Relaxed structures: I4/mcm Mo5Si3(110) on Pm-3m LuMg(100)

4 cells of Mo5Si3(110) on 10 of LuMg(100), with [1-1-1] along [010]; the film is strained by +3.6% and −0.3% in the plane and −0.9% along its normal. The learned potential PET-MAD placed the film on the substrate, for up to three pairs of terminations. DFT then relaxed up to 6 Å on each side of the interface, with the rest of the substrate held and the rest of the film rigid, and the same atoms of each slab alone.

The strained slab of I4/mcm Mo5Si3(110) alone (80 Mo and 48 Si atoms), relaxed in r2SCAN+rVV10:
128
Lattice="7.4193 0 0 0 18.5483 0 0 0 25.6" pbc="T T F"
Si 2.529 2.137 6.635
Si 1.602 4.457 6.65
Si 0.675 6.774 6.635
Si 7.166 9.094 6.65
Si 6.239 11.412 6.635
Si 4.384 16.049 6.634
Si 3.457 18.368 6.65
Si 5.311 13.731 6.65
Si 5.312 4.456 7.536
Si 3.457 9.093 7.536
Si 1.602 13.73 7.536
Si 7.167 18.367 7.536
Mo 4.956 1.713 7.607
Mo 0.104 2.562 7.606
Mo 3.101 6.35 7.607
Mo 5.668 7.199 7.606
Mo 1.246 10.987 7.607
Mo 3.813 11.836 7.606
Mo 6.811 15.624 7.607
Mo 1.959 16.474 7.606
Mo 1.984 0.634 8.612
Mo 3.075 3.642 8.612
Mo 0.129 5.271 8.612
Mo 1.22 8.278 8.612
Mo 5.694 9.908 8.612
Mo 6.785 12.916 8.612
Mo 3.839 14.545 8.612
Mo 4.93 17.553 8.612
Mo 6.721 0.961 9.921
Si 4.093 1.342 9.923
Si 0.965 2.933 9.923
Mo 5.756 3.314 9.921
Mo 4.866 5.598 9.921
Si 2.239 5.979 9.923
Si 6.529 7.57 9.923
Mo 3.901 7.951 9.921
Mo 3.011 10.235 9.921
Si 0.384 10.616 9.923
Si 4.674 12.207 9.923
Mo 2.047 12.588 9.921
Mo 1.157 14.872 9.921
Si 5.948 15.253 9.923
Si 2.82 16.844 9.923
Mo 0.192 17.225 9.921
Mo 2.05 0.644 11.255
Mo 3.008 3.631 11.255
Mo 0.195 5.281 11.255
Mo 1.153 8.268 11.255
Mo 5.76 9.918 11.255
Mo 6.717 12.905 11.255
Mo 3.905 14.555 11.255
Mo 4.862 17.542 11.255
Si 5.31 4.456 12.177
Si 3.455 9.093 12.177
Si 1.601 13.73 12.177
Si 7.165 18.367 12.177
Mo 4.938 1.68 12.294
Mo 0.122 2.594 12.295
Mo 3.083 6.317 12.294
Mo 5.687 7.231 12.295
Mo 1.228 10.954 12.294
Mo 3.832 11.868 12.295
Mo 6.793 15.592 12.294
Mo 1.977 16.505 12.295
Si 2.528 2.138 13.287
Si 1.6 4.457 13.293
Si 0.673 6.776 13.287
Si 7.164 9.094 13.293
Si 6.237 11.413 13.287
Si 5.309 13.731 13.293
Si 4.383 16.05 13.287
Si 3.455 18.368 13.293
Mo 1.054 0.278 14.292
Mo 4.005 3.995 14.291
Mo 6.618 4.915 14.292
Mo 2.15 8.632 14.291
Mo 4.763 9.553 14.292
Mo 0.295 13.269 14.291
Mo 2.909 14.19 14.292
Mo 5.86 17.906 14.291
Si 6.238 2.141 14.368
Si 4.383 6.778 14.368
Si 2.528 11.415 14.368
Si 0.673 16.052 14.368
Mo 3.959 1.32 15.328
Mo 1.1 2.954 15.333
Mo 2.104 5.957 15.328
Mo 6.665 7.591 15.333
Mo 0.249 10.595 15.328
Mo 4.81 12.228 15.333
Mo 5.813 15.232 15.328
Mo 2.955 16.865 15.333
Mo 6.69 0.988 16.633
Mo 5.786 3.288 16.635
Mo 4.836 5.625 16.633
Mo 3.931 7.925 16.635
Mo 2.981 10.263 16.633
Mo 2.076 12.562 16.635
Mo 1.126 14.9 16.633
Mo 0.221 17.199 16.635
Si 1.923 0.644 16.654
Si 3.137 3.631 16.655
Si 0.068 5.282 16.654
Si 1.282 8.268 16.655
Si 5.632 9.919 16.654
Si 6.847 12.905 16.655
Si 3.777 14.556 16.654
Si 4.992 17.543 16.655
Mo 4.04 1.308 17.944
Mo 1.023 2.962 17.944
Mo 2.186 5.946 17.944
Mo 6.588 7.599 17.944
Mo 0.331 10.582 17.944
Mo 4.733 12.236 17.944
Mo 5.895 15.22 17.944
Mo 2.878 16.873 17.944
Mo 0.865 0.252 18.829
Mo 4.196 4.014 18.832
Mo 6.429 4.889 18.829
Mo 2.341 8.651 18.832
Mo 4.574 9.526 18.829
Mo 0.486 13.288 18.832
Mo 2.719 14.163 18.829
Mo 6.051 17.925 18.832
Si 6.243 2.132 19.033
Si 4.388 6.769 19.033
Si 2.533 11.406 19.033
Si 0.678 16.043 19.033
